Relaxed surfaces of Ti2BeIr (Fm-3m)

Miller indices refer to the conventional cell with roughly a = 6.0 Å. A slab's termination, or an adsorbate's site, needn't be the most stable one. Unless it was free, the lattice is the bulk crystal's, which may come from another functional.

A (110) slab (5 Be, 5 Ir and 10 Ti atoms, net moment 3.5 μB), relaxed in r2SCAN with the first 4 atoms held:
20
Lattice="4.3022 0 0 0 6.0842 0 0 0 23.3044" pbc="T T F"
Be 0 0 11.652
Ti 2.151 1.521 11.652
Ir 0 3.042 11.652
Ti 2.151 4.563 11.652
Ti 2.151 1.612 7.154
Ti 2.151 4.472 7.154
Be 0 0 7.519
Ir 0 3.042 7.588
Ir 2.151 0 9.082
Be 2.151 3.042 9.315
Ti 0 1.484 9.538
Ti 0 4.601 9.538
Ti 0 1.484 13.767
Ti 0 4.601 13.767
Be 2.151 3.042 13.989
Ir 2.151 0 14.222
Ir 0 3.042 15.716
Be 0 0 15.786
Ti 2.151 1.612 16.15
Ti 2.151 4.472 16.15

A (111) slab (6 Be, 6 Ir and 12 Ti atoms, net moment 3.3 μB), relaxed in r2SCAN with the first 10 atoms held:
24
Lattice="4.3022 0 0 0 7.4516 0 0 0 25.2382" pbc="T T F"
Be 0 2.484 10.863
Be 2.151 6.21 10.863
Ti 2.151 1.242 11.741
Ti 0 4.968 11.741
Ir 0 0 12.619
Ir 2.151 3.726 12.619
Ti 0 2.484 13.497
Ti 2.151 6.21 13.497
Be 2.151 1.242 14.375
Be 0 4.968 14.375
Be 0 0.021 7.774
Ti 2.151 6.115 8.225
Ti 0 2.559 8.309
Ir 2.151 1.099 9.129
Ir 0 5.094 9.228
Ti 2.151 3.699 9.793
Ti 0 0.032 10.084
Ti 0 7.42 15.154
Ti 2.151 3.753 15.445
Ir 0 2.357 16.01
Ir 2.151 6.352 16.109
Ti 0 4.893 16.93
Ti 2.151 1.337 17.013
Be 0 7.431 17.464

A (331) slab (16 Be, 16 Ir and 32 Ti atoms, net moment 4.8 μB), relaxed in r2SCAN with the first 22 atoms held:
64
Lattice="8.6044 0 0 2.1511 9.3764 0 0 0 25.8665" pbc="T T F"
Ti 2.151 2.467 11.188
Ti 6.453 2.467 11.188
Be 4.302 0.987 11.537
Be 8.604 0.987 11.537
Ti 4.302 8.883 11.886
Ti 8.604 8.883 11.886
Ir 2.151 7.402 12.235
Ir 6.453 7.402 12.235
Ti 4.302 5.922 12.584
Ti 8.604 5.922 12.584
Be 2.151 4.441 12.933
Be 6.453 4.441 12.933
Ti 4.302 2.961 13.282
Ti 8.604 2.961 13.282
Ir 2.151 1.48 13.631
Ir 6.453 1.48 13.631
Ti 0 0 13.98
Ti 4.302 0 13.98
Be 4.302 7.896 14.329
Be 8.604 7.896 14.329
Ti 2.151 6.415 14.678
Ti 6.453 6.415 14.678
Ti 8.513 7.814 7.747
Ti 4.404 7.858 7.706
Be 2.156 9.109 7.722
Ti 4.256 5.002 8.153
Ti 8.648 4.974 8.268
Ir 6.445 6.392 8.329
Ir 2.161 6.565 8.293
Ti 4.289 1.767 8.85
Be 2.15 3.476 8.893
Be 6.459 3.527 8.905
Ti 8.613 1.958 8.988
Ir 2.077 0.429 9.501
Ir 6.518 0.475 9.483
Ti 6.476 8.424 9.75
Ti 2.117 8.357 9.922
Be 4.323 6.885 9.999
Be 8.555 6.733 10.091
Ir 4.277 3.717 10.309
Ti 2.241 5.367 10.536
Ti 6.346 5.359 10.577
Ir 8.61 3.938 10.744
Ir 8.599 4.945 15.123
Ti 2.258 3.524 15.29
Ti 6.364 3.516 15.33
Ir 4.327 5.166 15.557
Be 8.654 2.15 15.776
Ti 6.488 0.526 15.944
Be 4.281 1.998 15.868
Ti 2.129 0.459 16.117
Ir 2.086 8.408 16.384
Ir 6.528 8.454 16.366
Ti 8.596 6.925 16.879
Be 2.146 5.356 16.961
Be 6.454 5.407 16.974
Ti 4.315 7.116 17.016
Ir 2.159 2.491 17.538
Ir 6.443 2.318 17.574
Ti 8.56 3.909 17.599
Ti 4.348 3.881 17.713
Ti 8.696 1.069 18.12
Be 8.6 9.15 18.145
Ti 4.2 1.025 18.16

A (221) slab (11 Be, 11 Ir and 22 Ti atoms, net moment 3.4 μB), relaxed in r2SCAN with the first 20 atoms held:
44
Lattice="4.3022 0 0 0 12.9066 0 0 0 26.3614" pbc="T T F"
Ir 2.151 0.717 10.899
Be 0 7.17 10.899
Ti 2.151 5.736 11.406
Ti 0 12.19 11.406
Ir 0 4.302 11.913
Be 2.151 10.755 11.913
Ti 2.151 2.868 12.42
Ti 0 9.321 12.42
Be 0 1.434 12.927
Ir 2.151 7.887 12.927
Ti 2.151 0 13.434
Ti 0 6.453 13.434
Be 2.151 5.019 13.941
Ir 0 11.473 13.941
Ti 0 3.585 14.448
Ti 2.151 10.038 14.448
Ir 2.151 2.151 14.955
Be 0 8.604 14.955
Ti 0 0.717 15.462
Ti 2.151 7.17 15.462
Ti 2.151 4.22 7.401
Ir 0 2.908 8.11
Ti 2.151 1.473 8.268
Ti 0 7.92 8.477
Be 0 0.105 9.038
Ir 2.151 6.366 9.021
Ti 0 5.08 9.259
Ti 2.151 11.409 9.316
Be 2.151 3.599 9.802
Ir 0 10.111 10.028
Ti 2.151 8.65 10.237
Ti 0 2.191 10.447
Ir 0 5.591 16.083
Be 2.151 12.218 16.111
Ti 0 10.611 16.445
Ti 2.151 4.306 16.62
Be 0 2.813 16.833
Ti 0 7.932 17.339
Ti 2.151 1.391 17.609
Ir 2.151 9.401 17.617
Be 2.151 6.641 17.737
Ir 0 12.793 17.768
Ti 2.151 11.626 18.65
Be 0 10.04 18.72
